Relaxed structures: amorphous SiO2/HfO2 with an oxide layer of 50% Ge and 50% Tb

Each slab has the added oxide between SiO2 below and HfO2 above. Learned potentials melted, quenched and relaxed it. DFT then relaxed only its middle, for up to 12 steps.

A slab (Ge4Hf24O110Si24Tb4), relaxed in r2SCAN:
166
Lattice="10.5 0 0 0 10.5 0 0 0 29" pbc="T T F"
O 2.867 2.865 5.316
O 5.545 3.432 5.282
O 0.218 3.483 5.278
O 0.972 0.906 5.414
O 7.656 1.917 5.351
O 0.403 8.743 5.471
O 8.999 10.304 5.471
O 10.279 6.094 5.588
O 8.203 4.44 5.687
Si 1.363 2.436 5.804
Si 7.058 3.302 5.899
Si 9.795 4.607 6.038
O 2.228 7.192 6.001
Si 0.024 10.211 5.992
Si 7.805 0.562 6.216
Si 4.264 2.882 6.162
Si 0.621 7.326 6.211
O 6.435 10.212 6.212
O 4.045 9.175 6.461
O 4.459 1.349 6.691
Si 3.308 7.849 7.009
Si 5.028 10.358 6.994
O 4.31 6.599 7.299
O 1.403 2.57 7.426
O 4.238 3.925 7.419
O 6.815 3.069 7.47
O 10.083 4.404 7.65
O 0.079 10.281 7.63
O 8.265 0.832 7.761
O 2.075 5.135 7.831
O 0.199 7.421 7.796
Si 3.682 5.298 8.053
Si 1.043 3.939 8.226
O 2.537 8.238 8.398
O 5.268 10.115 8.573
Si 9.358 0.05 8.682
Si 6.817 3.452 9.057
Si 1.134 7.849 9.09
O 6.445 5.038 9.245
O 8.148 9.467 9.242
O 6.096 7.737 9.421
Si 6.48 9.336 9.459
O 4.075 5.693 9.588
O 9.874 1.191 9.682
O 5.902 2.313 9.838
O 8.249 3.405 9.831
O 0.973 3.494 9.76
O 0.591 9.193 9.838
Si 5.605 6.25 9.927
O 1.349 6.715 10.279
Si 0.367 2.181 10.501
O 6.106 10.137 10.833
O 1.56 1.167 10.899
Si 6.176 1.244 11.072
Si 1.158 10.08 11.122
Si 8.377 2.927 11.382
O 7.702 1.474 11.529
O 5.678 6.384 11.536
O 9.961 2.796 11.716
O 2.501 9.41 11.665
Si 1.73 6.384 11.833
O 10.378 10.063 12.084
O 5.154 1.605 12.278
O 7.473 3.88 12.334
O 3.158 7.081 12.35
O 1.835 4.854 12.356
Si 4.684 6.472 12.806
O 0.593 7.138 12.756
O 4.361 4.912 13.148
O 8.786 5.891 13.324
Hf 3.175 9.014 13.482
Ge 2.774 4.263 13.807
O 5.117 7.731 13.762
O 8.198 0.105 13.894
Si 4.917 1.546 13.86
Ge 7.732 4.599 13.886
Si 10.002 6.755 13.901
Hf 10.06 9.933 13.981
O 3.643 2.551 14.247
O 1.676 10.072 14.225
O 4.462 0.006 14.252
O 1.34 3.407 14.557
O 9.5 8.098 14.632
O 6.101 2.151 14.819
O 8.693 3.374 14.802
O 6.489 5.148 14.912
O 0.176 5.924 15.123
O 10.182 1.021 15.222
O 3.083 7.966 15.205
Hf 8.075 1.32 15.341
O 3.191 5.126 15.338
Tb 1.908 1.374 15.55
Hf 10.357 4.029 15.819
Tb 5.261 8.805 15.811
Tb 5.069 3.942 16.041
O 6.85 10.37 16.203
O 0.973 8.31 16.615
Hf 2.71 6.663 16.655
O 3.294 10.239 17.041
O 0.615 2.676 17.098
O 8.955 4.904 17.128
Tb 9.809 7.04 17.098
O 3.192 2.439 17.206
O 1.163 5.189 17.295
O 4.568 7.278 17.264
O 8.733 1.41 17.462
O 8.32 8.466 17.577
Ge 1.859 9.381 17.693
O 3.559 4.852 17.811
Ge 2.073 3.74 17.96
O 6.299 4.105 17.98
Hf 7.339 0.119 18.128
O 0.919 0.156 18.385
O 5.787 1.3 18.366
O 2.421 7.937 18.509
O 6.059 8.994 18.631
Hf 3.969 1.27 18.823
Hf 10.333 1.76 18.941
Hf 8.058 4.713 18.856
Hf 4.331 8.161 19.223
Hf 4.928 4.823 19.337
O 1.381 2.968 19.394
O 6.541 6.229 19.425
O 9.071 6.468 19.38
Hf 7.7 7.982 19.383
O 8.876 3.057 19.65
O 4.003 3.044 19.747
O 8.453 9.935 19.735
O 3.639 9.995 19.742
O 3.807 6.378 19.86
O 5.031 1.216 21.395
O 10.282 1.217 21.397
O 5.034 4.718 21.397
O 10.284 4.718 21.398
O 5.034 8.217 21.397
O 10.283 8.217 21.396
O 2.505 1.215 21.591
O 7.755 1.215 21.59
O 2.504 4.713 21.592
O 7.756 4.714 21.592
O 2.506 8.213 21.592
O 7.755 8.214 21.592
Hf 3.619 2.964 21.88
Hf 8.87 2.963 21.88
Hf 3.62 6.464 21.881
Hf 8.869 6.465 21.881
Hf 3.618 9.964 21.879
Hf 8.869 9.964 21.879
Hf 1.033 1.213 22.98
Hf 6.282 1.213 22.98
Hf 1.033 4.712 22.983
Hf 6.284 4.712 22.982
Hf 1.034 8.211 22.982
Hf 6.283 8.212 22.98
O 2.179 2.963 23.406
O 4.987 2.966 23.352
O 7.429 2.962 23.405
O 10.237 2.966 23.354
O 2.178 6.46 23.405
O 4.986 6.467 23.356
O 7.428 6.462 23.404
O 10.236 6.468 23.356
O 2.179 9.962 23.403
O 4.987 9.968 23.353
O 7.428 9.962 23.403
O 10.237 9.966 23.354

A slab (Ge4Hf24O110Si24Tb4), relaxed in r2SCAN:
166
Lattice="10.5 0 0 0 10.5 0 0 0 29" pbc="T T F"
O 1.528 5.65 5.169
O 10.086 7.745 5.268
O 4.692 8.739 5.309
O 2.846 0.21 5.417
O 0.362 1.265 5.444
O 2.357 2.89 5.37
O 7.409 8.107 5.356
O 3.949 4.829 5.793
O 2.122 8.178 5.788
O 8.904 10.155 5.838
Si 1.901 1.433 5.932
Si 2.369 4.428 5.923
Si 0.961 7.053 5.85
Si 8.849 8.543 5.989
Si 3.306 9.261 6.016
O 8.444 2.309 6.069
O 6.804 4.389 6.082
Si 5.981 8.136 6.12
Si 9.491 1.085 6.289
Si 5.364 5.053 6.563
O 5.612 6.641 6.603
Si 8.04 3.655 6.893
O 9.398 4.539 7.145
O 1.598 4.3 7.379
O 0.579 6.617 7.367
O 6.166 9.104 7.428
O 1.927 1.31 7.565
O 8.875 8.168 7.563
O 3.611 9.394 7.615
O 9.86 1.13 7.877
Si 0.256 5.11 7.883
O 5.057 4.369 7.994
O 7.438 3.297 8.37
Si 4.966 9.235 8.506
Si 0.757 1.27 8.681
Si 6.128 3.896 9.104
Si 8.861 8.352 9.176
O 4.893 7.921 9.449
O 5.03 0.035 9.471
O 0.097 5.151 9.484
O 1.123 10.432 9.508
O 10.398 8.133 9.617
O 8.304 9.772 9.69
O 0.863 2.429 9.774
O 6.565 5.153 9.983
O 7.984 7.234 9.972
O 5.403 2.872 10.089
O 2.446 8.199 10.228
Si 1.061 9.036 10.262
Si 3.942 7.958 10.78
Si 7.493 6.04 10.924
O 2.931 3.415 11.011
Si 5.128 0.124 11.101
Si 10.384 5.266 11.075
Si 1.488 2.757 11.221
Si 8.183 10.376 11.219
O 9.079 1.177 11.387
Si 4.442 2.96 11.389
O 6.648 0.326 11.504
O 8.806 5.228 11.456
O 4.108 6.508 11.475
O 4.475 9.231 11.661
O 4.356 1.386 11.785
O 0.415 3.878 11.781
O 0.647 6.443 11.816
O 0.723 9.281 11.832
O 6.595 6.267 12.282
O 8.39 9.167 12.29
O 1.469 1.661 12.416
O 4.981 4.138 12.38
Si 5.041 5.761 12.555
Ge 0.943 7.861 12.806
Tb 9.391 2.455 13.048
O 2.607 7.828 13.215
Si 1.871 1.692 14.062
O 7.676 3.352 14.116
O 4.697 6.16 14.111
O 10.301 7.887 14.108
O 9.178 0.634 14.271
Hf 8.599 9.066 14.252
O 3.374 2.059 14.362
O 0.578 2.553 14.622
Ge 3.38 7.355 14.74
O 1.611 0.317 14.965
O 7.758 7.488 15.028
O 6.377 0.739 15.139
Tb 7.026 5.472 15.327
O 4.221 8.728 15.309
Ge 7.183 2.241 15.405
Tb 4.247 0.379 15.599
O 2.103 6.624 15.648
Hf 10.382 0.935 15.924
Tb 10.465 6.755 16.122
O 9.389 9.476 16.128
O 6.027 3.373 16.154
O 9.011 5.069 16.227
O 8.7 2.187 16.437
O 0.593 2.563 17.494
O 6.543 5.654 17.5
O 3.741 2.43 17.663
O 0.236 0.088 17.808
Hf 9.339 3.754 17.756
O 0.589 5.126 17.837
O 4.553 10.29 17.784
O 3.767 5.074 17.935
Hf 5.454 3.799 18.039
O 7.283 0.14 18.056
Hf 9.075 9.399 18.108
Hf 2.189 3.74 18.185
O 9.998 7.618 18.152
O 7.435 3.369 18.448
O 7.42 8.246 18.648
Ge 5.905 9.359 18.565
O 5.124 7.783 19.017
Hf 7.155 6.313 19.247
O 2.093 7.517 19.229
Hf 3.848 1.076 19.35
Hf 0.526 1.196 19.445
Hf 0.498 6.398 19.433
Hf 3.721 6.468 19.429
Hf 7.466 1.587 19.505
O 5.514 2.339 19.531
O 9.38 2.433 19.497
O 8.998 5.414 19.625
O 2.169 2.433 19.661
O 2.081 5.027 19.919
O 5.579 5.177 19.889
O 2.18 10.448 19.917
O 9.205 10.376 19.917
O 5.628 10.348 20.01
O 0.363 1.067 21.549
O 0.366 6.316 21.549
O 3.865 6.316 21.546
O 7.364 6.318 21.548
O 3.864 1.066 21.551
O 7.366 1.069 21.55
O 0.368 3.79 21.745
O 3.866 3.789 21.746
O 7.366 3.791 21.744
O 0.371 9.041 21.747
O 3.867 9.04 21.746
O 7.366 9.042 21.745
Hf 2.117 4.904 22.033
Hf 5.617 4.905 22.032
Hf 9.117 4.905 22.031
Hf 2.119 10.155 22.036
Hf 5.617 10.155 22.035
Hf 9.118 10.155 22.033
Hf 0.367 2.318 23.134
Hf 3.867 2.319 23.135
Hf 7.367 2.319 23.134
Hf 0.368 7.568 23.133
Hf 3.866 7.567 23.133
Hf 7.366 7.569 23.133
O 2.115 1.027 23.506
O 5.616 1.026 23.506
O 9.117 1.023 23.506
O 2.119 6.276 23.503
O 5.615 6.275 23.503
O 9.116 6.273 23.503
O 2.117 3.468 23.563
O 5.617 3.467 23.56
O 9.117 3.464 23.556
O 2.117 8.717 23.565
O 5.616 8.716 23.561
O 9.117 8.713 23.556

A slab (Ge4Hf24O110Si24Tb4), relaxed in r2SCAN:
166
Lattice="10.5 0 0 0 10.5 0 0 0 29" pbc="T T F"
O 2.196 9.582 5.15
O 3.457 1.497 5.289
O 4.907 9.695 5.308
O 2.229 6.995 5.435
O 3.56 4.339 5.532
O 10.252 8.343 5.665
Si 3.481 10.419 5.72
Si 1.383 8.343 5.868
O 7.583 8.795 5.92
Si 3.714 2.834 6.219
Si 2.72 5.62 6.198
O 10.402 2.577 6.429
Si 6.082 9.27 6.385
O 9.355 0.16 6.505
O 1.267 4.969 6.519
Si 9.071 9.065 6.576
O 5.261 2.635 6.739
O 6.335 0.138 7.2
Si 0.986 3.529 7.193
O 5.471 8.047 7.248
Si 9.438 1.567 7.285
O 2.467 2.821 7.316
O 7.912 2.169 7.438
O 3.667 6.087 7.445
O 3.37 10.364 7.36
O 1.453 8.596 7.474
Si 6.341 1.71 7.555
O 9.073 8.654 8.164
Si 4.519 7.212 8.257
Si 2.511 9.425 8.378
O 0.241 3.894 8.567
O 10.253 1.353 8.679
O 9.43 6.233 8.905
O 3.45 8.221 8.968
O 6.046 1.83 9.148
O 5.462 6.515 9.362
Si 9.833 4.8 9.529
Si 9.133 7.716 9.457
O 1.843 10.38 9.476
Si 0.644 0.899 9.959
O 8.39 4.135 9.966
O 7.703 7.792 10.217
O 10.345 8.088 10.441
O 1.278 2.261 10.528
Si 6.282 7.142 10.657
Si 6.076 1.701 10.757
O 0.229 4.833 10.861
O 10.356 0.073 11.125
O 4.832 0.925 11.322
O 6.201 3.321 11.29
Si 7.534 4.317 11.318
O 7.5 1.202 11.427
Si 1.25 3.653 11.377
O 6.69 5.715 11.446
O 2.69 4.281 11.465
O 5.311 8.079 11.464
Si 0.264 9.058 11.681
O 1.783 9.021 12.121
Tb 4.546 4.641 12.301
Tb 3.887 9.664 12.257
O 8.478 4.106 12.619
O 0.592 3.221 12.797
O 9.786 8.551 12.931
Si 7.732 1.064 13.034
O 7.729 10.016 13.416
Si 9.644 3.319 13.479
O 9.086 1.787 13.575
O 7.263 7.465 13.712
O 6.486 1.695 13.834
O 4.84 5.963 13.848
Si 8.401 8.596 13.765
O 4.328 3.133 13.924
O 3.249 0.634 14.063
O 4.603 8.713 14.109
Ge 5.623 7.33 14.462
Si 5.654 2.681 14.775
O 9.926 4.05 14.9
Ge 3.056 2.116 15.014
O 6.655 3.873 15.212
O 2.161 3.636 15.336
O 8.841 8.696 15.364
Tb 3.933 9.8 15.902
O 6.091 10.15 15.948
O 4.794 2.018 16.018
Tb 0.411 9.869 16.021
Ge 0.684 4.171 16.139
O 2.039 1.111 16.209
O 5.686 7.291 16.226
O 2.037 8.469 16.175
Ge 7.679 9.8 16.319
O 8.939 0.495 16.369
Si 7.538 4.245 16.535
O 8.189 5.715 16.54
O 8.63 3.142 16.903
O 0.7 5.764 16.87
O 0.563 3.178 17.703
O 6.467 3.954 17.793
Hf 1.979 7.225 17.802
O 0.026 8.298 17.832
O 7.655 8.822 17.809
O 3.565 5.909 17.852
O 3.797 8.48 17.938
O 0.33 0.492 18.003
O 3.82 0.567 17.992
Hf 8.843 6.991 17.977
Hf 9.08 1.667 18.14
O 3.599 3.095 18.149
O 7.172 1.025 18.187
Hf 5.231 7.025 18.159
Hf 2.083 1.651 18.3
Hf 5.361 1.929 18.322
O 7.079 6.525 18.759
O 9.162 5.478 19.267
Hf 0.199 4.264 19.542
Hf 3.468 4.55 19.486
O 1.691 5.569 19.474
Hf 0.175 9.524 19.536
Hf 7.017 4.696 19.623
Hf 3.765 9.687 19.562
Hf 7.212 9.827 19.585
O 9.011 0.251 19.745
O 2.001 0.258 19.788
O 5.439 0.383 19.818
O 5.178 5.574 19.796
O 1.927 8.213 19.766
O 8.995 2.966 19.85
O 5.48 8.334 19.883
O 1.858 2.967 19.992
O 5.564 3.05 19.991
O 8.984 8.202 19.962
O 0.194 4.114 21.623
O 3.693 4.113 21.624
O 7.195 4.115 21.623
O 0.194 9.363 21.605
O 3.69 9.361 21.605
O 7.192 9.362 21.607
O 0.195 1.591 21.814
O 3.698 1.589 21.813
O 7.197 1.591 21.815
O 0.194 6.836 21.806
O 3.695 6.837 21.808
O 7.194 6.836 21.807
Hf 1.947 2.705 22.11
Hf 5.446 2.705 22.11
Hf 8.945 2.707 22.109
Hf 1.945 7.954 22.09
Hf 5.445 7.953 22.089
Hf 8.945 7.952 22.09
Hf 0.196 0.116 23.193
Hf 3.696 0.115 23.193
Hf 7.197 0.116 23.194
Hf 0.194 5.372 23.203
Hf 3.694 5.373 23.203
Hf 7.194 5.373 23.204
O 1.946 1.266 23.629
O 5.448 1.265 23.632
O 8.946 1.265 23.631
O 1.943 4.081 23.578
O 5.444 4.081 23.578
O 8.943 4.081 23.579
O 1.944 6.522 23.623
O 5.444 6.523 23.625
O 8.944 6.522 23.625
O 1.946 9.328 23.558
O 5.443 9.327 23.556
O 8.948 9.326 23.558

A slab (Ge4Hf24O110Si24Tb4), relaxed in r2SCAN:
166
Lattice="10.5 0 0 0 10.5 0 0 0 29" pbc="T T F"
O 2.8 1.732 5.095
O 3.78 4.45 5.189
O 2.109 9.531 5.328
O 5.702 6.305 5.443
O 2.849 6.98 5.52
Si 4.111 5.93 5.839
Si 3.501 2.99 5.878
O 8.087 7.658 5.914
Si 2.239 0.499 6.026
O 0.204 7.961 6.226
Si 1.842 8.138 6.169
O 8.111 5.045 6.316
Si 7.133 6.383 6.316
O 4.866 2.257 6.368
O 9.102 10.183 6.431
O 0.777 1.049 6.453
O 8.94 2.442 6.741
Si 9.228 8.556 6.683
Si 9.775 1.052 7.04
O 2.535 3.349 7.142
O 3.264 0.193 7.307
Si 8.142 3.76 7.341
O 4.159 5.885 7.463
O 6.579 3.515 7.619
O 2.259 8.384 7.738
Si 5.511 2.351 7.842
O 6.653 6.576 7.858
O 4.837 8.443 7.872
Si 3.508 9.333 8.201
Si 5.133 6.892 8.306
O 8.918 8.432 8.274
O 6.283 1.079 8.488
O 9.939 0.973 8.66
Si 2.794 3.078 8.711
O 4.367 2.756 8.911
O 8.663 4.085 8.852
O 1.84 1.874 9.129
Si 0.483 1.406 9.806
O 2.513 4.254 9.843
Si 8.418 8.654 9.787
O 3.561 9.7 9.772
O 4.988 6.624 9.883
Si 6.778 0.862 9.999
O 7.724 10.084 10.001
Si 8.716 3.286 10.27
O 7.4 7.534 10.332
O 7.56 2.186 10.431
O 10.158 2.572 10.59
O 0.946 0.123 10.662
O 9.692 8.655 10.754
O 5.495 0.646 10.926
Si 5.96 7.269 11.021
Si 4.422 9.953 11.139
O 8.411 4.344 11.434
Si 2.632 4.316 11.491
O 5.271 8.63 11.511
Si 0.298 9.459 11.562
O 4.213 4.175 11.978
O 10.157 6.175 11.996
O 2.178 5.783 12.099
O 1.292 8.319 12.12
O 1.933 3.064 12.2
O 6.139 6.289 12.266
O 3.511 10.383 12.386
Si 9.257 4.997 12.623
Si 1.021 6.788 12.66
O 10.19 10.424 12.755
Si 4.607 3.581 13.408
O 7.717 1.195 13.534
O 5.026 2.021 13.54
O 10.062 3.949 13.545
Tb 0.908 1.999 13.742
O 8.231 5.64 13.736
Si 6.614 5.856 13.737
O 6.116 4.226 13.848
Ge 8.859 10.483 13.933
Ge 4.094 0.473 13.973
O 0.731 6.912 14.259
O 8.346 8.904 14.363
O 3.66 4.054 14.607
O 2.623 1.005 14.686
O 5.202 9.912 14.72
Hf 7.014 2.528 14.823
O 6.064 6.694 14.93
O 9.959 0.453 15.253
Tb 10.43 5.158 15.472
O 1.144 3.186 15.594
Tb 6.594 8.612 15.791
Tb 10.211 8.643 15.844
O 8.567 2.542 15.953
Ge 2.67 3.923 16.016
O 5.825 1.887 16.159
O 9.053 6.788 16.219
O 2.102 5.557 16.307
O 8.521 9.609 17.166
Hf 9.169 1.078 17.286
O 3.176 3.009 17.431
O 0.655 7.809 17.615
O 0.511 10.425 17.645
O 6.113 9.752 17.677
O 7.428 4.66 17.759
O 10.497 5.133 17.794
O 3.952 7.848 17.835
O 6.838 7.246 17.862
O 3.649 0.341 17.974
Hf 5.555 1.122 17.955
O 4.101 5.46 18.015
Hf 8.707 6.196 18.063
Hf 2.251 6.685 18.082
Hf 1.899 1.32 18.256
O 10.465 2.33 18.302
O 7.574 1.804 18.439
Ge 5.323 6.671 18.61
Hf 7.341 9.122 19.231
O 5.309 2.721 19.257
Hf 7.179 3.629 19.343
Hf 3.758 3.941 19.338
O 9.014 7.784 19.344
Hf 0.252 9.082 19.282
Hf 0.359 3.97 19.363
Hf 3.852 9.266 19.357
O 2.112 8.062 19.62
O 2.097 2.755 19.678
O 2.012 5.298 19.659
O 1.932 0.042 19.823
O 8.985 4.809 19.833
O 5.669 5.236 19.822
O 5.484 7.963 19.846
O 9.053 10.338 19.75
O 5.572 0.03 19.884
O 0.287 4.044 21.47
O 3.787 4.043 21.466
O 7.287 4.042 21.468
O 0.286 9.293 21.466
O 3.788 9.291 21.467
O 7.287 9.292 21.468
O 0.287 1.32 21.664
O 3.787 1.319 21.663
O 7.288 1.32 21.664
O 0.288 6.571 21.66
O 3.787 6.57 21.664
O 7.288 6.569 21.664
Hf 2.036 0.207 21.949
Hf 5.537 0.206 21.951
Hf 9.036 0.208 21.951
Hf 2.037 5.457 21.952
Hf 5.537 5.457 21.952
Hf 9.038 5.457 21.951
Hf 3.787 2.793 23.05
Hf 0.288 8.042 23.05
Hf 0.287 2.793 23.052
Hf 7.287 2.794 23.052
Hf 3.788 8.043 23.051
Hf 7.289 8.042 23.051
O 2.04 4.087 23.424
O 5.533 4.088 23.425
O 9.034 4.089 23.426
O 2.035 9.337 23.422
O 5.537 9.337 23.424
O 9.036 9.337 23.424
O 2.036 1.646 23.474
O 5.537 1.647 23.476
O 9.038 1.648 23.476
O 2.036 6.897 23.476
O 5.538 6.897 23.476
O 9.04 6.896 23.476

A slab (Ge4Hf24O110Si24Tb4), relaxed in r2SCAN:
166
Lattice="10.5 0 0 0 10.5 0 0 0 30" pbc="T T F"
O 2.996 5.014 5.475
O 5.246 6.572 5.816
O 5.366 3.873 5.876
Si 4.455 5.193 6.178
O 0.257 4.085 6.439
O 7.318 8.254 6.41
Si 1.819 4.564 6.542
O 7.016 1.911 6.615
O 10.146 8.079 6.764
Si 5.887 7.631 6.9
O 3.101 0.407 6.996
Si 5.922 2.995 7.136
O 2.465 3.141 7.064
O 1.563 6.036 7.206
Si 8.675 8.676 7.248
O 4.772 8.794 7.153
O 8.685 10.321 7.297
Si 8.118 1.306 7.649
Si 0.922 7.451 7.645
O 2.119 8.527 7.582
Si 3.167 1.871 7.744
Si 3.418 9.474 7.729
O 9.255 2.443 7.76
O 4.248 5.209 7.836
O 4.739 2.2 7.892
Si 10.026 3.853 7.893
O 6.521 4.073 8.227
O 9.201 5.213 8.293
O 6.17 6.789 8.274
Si 5.619 5.339 8.746
O 8.483 7.932 8.674
O 0.644 3.569 9.047
O 7.323 1.287 9.063
O 0.328 7.123 9.138
O 2.486 1.594 9.199
Si 9.276 6.598 9.192
O 3.622 9.763 9.332
Si 1.43 2.536 9.977
O 5.204 5.209 10.268
Si 7.372 0.443 10.436
O 0.219 1.686 10.596
O 6.527 9.554 10.587
O 1.116 9.766 10.63
O 8.906 10.41 10.585
Si 2.784 9.618 10.741
O 9.225 6.272 10.82
Si 10.399 0.202 11.104
O 2.206 3.316 11.148
O 3.074 8.039 11.155
O 6.726 1.554 11.446
O 6.638 6.929 11.512
Si 5.679 5.63 11.747
Si 6.555 8.511 11.841
O 3.262 0.111 11.901
O 0.989 5.401 12.104
Si 10.18 6.427 12.186
O 6.46 4.29 12.281
Si 1.564 3.949 12.48
Si 6.759 2.707 12.573
O 4.388 6.182 12.599
Si 3.749 7.711 12.587
O 0.115 7.908 12.585
O 5.138 8.683 12.659
O 10.17 0.423 12.756
O 7.743 8.971 12.822
O 0.32 2.941 13.037
O 8.259 2.526 13.17
Si 9.679 1.854 13.46
O 9.403 5.797 13.511
O 5.607 2.277 13.643
O 2.522 3.688 13.747
O 2.896 8.345 13.785
Tb 4.214 10.491 13.868
Tb 0.685 9.144 14.268
Si 7.587 9.15 14.445
O 6.767 0.029 14.768
O 2.077 0.559 14.812
O 9.936 1.659 15.046
Hf 1.393 2.632 15.042
O 6.703 7.884 14.963
Ge 10.034 5.698 15.149
O 9.038 9.391 15.152
Ge 5.459 2.679 15.363
O 4.682 4.239 15.481
O 0.731 7.033 15.515
O 0.461 4.304 15.565
O 4.254 1.517 15.723
O 4.157 9.377 15.994
O 8.696 5.859 16.179
O 6.947 2.644 16.265
O 3.464 6.623 16.332
Hf 5.498 7.999 16.514
Tb 8.101 0.627 16.55
O 1.544 9.136 16.721
Hf 2.955 0.339 16.793
Ge 1.929 7.395 16.771
Ge 4.331 5.154 16.919
O 1.812 2.291 16.955
O 5.85 5.985 17.172
O 6.787 9.336 17.284
Tb 7.65 4.577 17.373
O 9.355 3.37 18.227
O 3.718 4.243 18.226
O 4.301 0.51 18.429
O 9.828 0.477 18.395
O 9.679 7.956 18.45
O 1.801 0.429 18.543
O 4.816 8.116 18.545
Hf 0.652 2.273 18.615
O 1.957 7.363 18.551
O 7.2 1.002 18.885
Hf 0.669 9.215 18.889
Hf 5.941 9.887 19.003
O 1.028 4.22 19.402
O 8.03 5.596 19.366
Hf 9.57 4.34 20.023
Hf 8.672 7.462 20.006
Hf 3.522 7.747 20.027
Hf 8.672 0.507 20.107
Hf 3.123 3.972 20.135
O 7.478 9.184 20.135
Hf 3.199 0.646 20.156
O 1.946 2.205 20.222
O 2.152 9.244 20.304
O 4.029 5.861 20.531
O 9.734 2.299 20.557
O 4.405 2.434 20.588
O 9.98 9.43 20.586
O 4.66 9.505 20.648
O 10.106 6.159 20.697
O 8.642 0.68 22.25
O 8.655 7.668 22.246
O 3.39 0.68 22.26
O 3.392 4.158 22.259
O 8.642 4.157 22.251
O 3.404 7.668 22.255
O 0.682 7.667 22.446
O 5.93 7.668 22.443
O 0.672 0.67 22.456
O 5.92 0.67 22.455
O 0.672 4.163 22.456
O 5.921 4.164 22.455
Hf 4.803 2.417 22.746
Hf 10.055 2.416 22.739
Hf 4.816 5.916 22.737
Hf 10.068 5.915 22.733
Hf 4.815 9.418 22.739
Hf 10.068 9.417 22.731
Hf 2.145 0.668 23.847
Hf 7.398 0.669 23.838
Hf 2.147 4.163 23.846
Hf 7.398 4.163 23.839
Hf 2.153 7.665 23.84
Hf 7.405 7.666 23.831
O 3.441 2.419 24.228
O 8.692 2.418 24.219
O 3.449 5.916 24.21
O 8.7 5.915 24.201
O 3.449 9.419 24.211
O 8.7 9.42 24.2
O 0.998 2.416 24.269
O 6.25 2.418 24.268
O 1.008 5.92 24.264
O 6.26 5.921 24.259
O 1.008 9.413 24.262
O 6.261 9.415 24.261
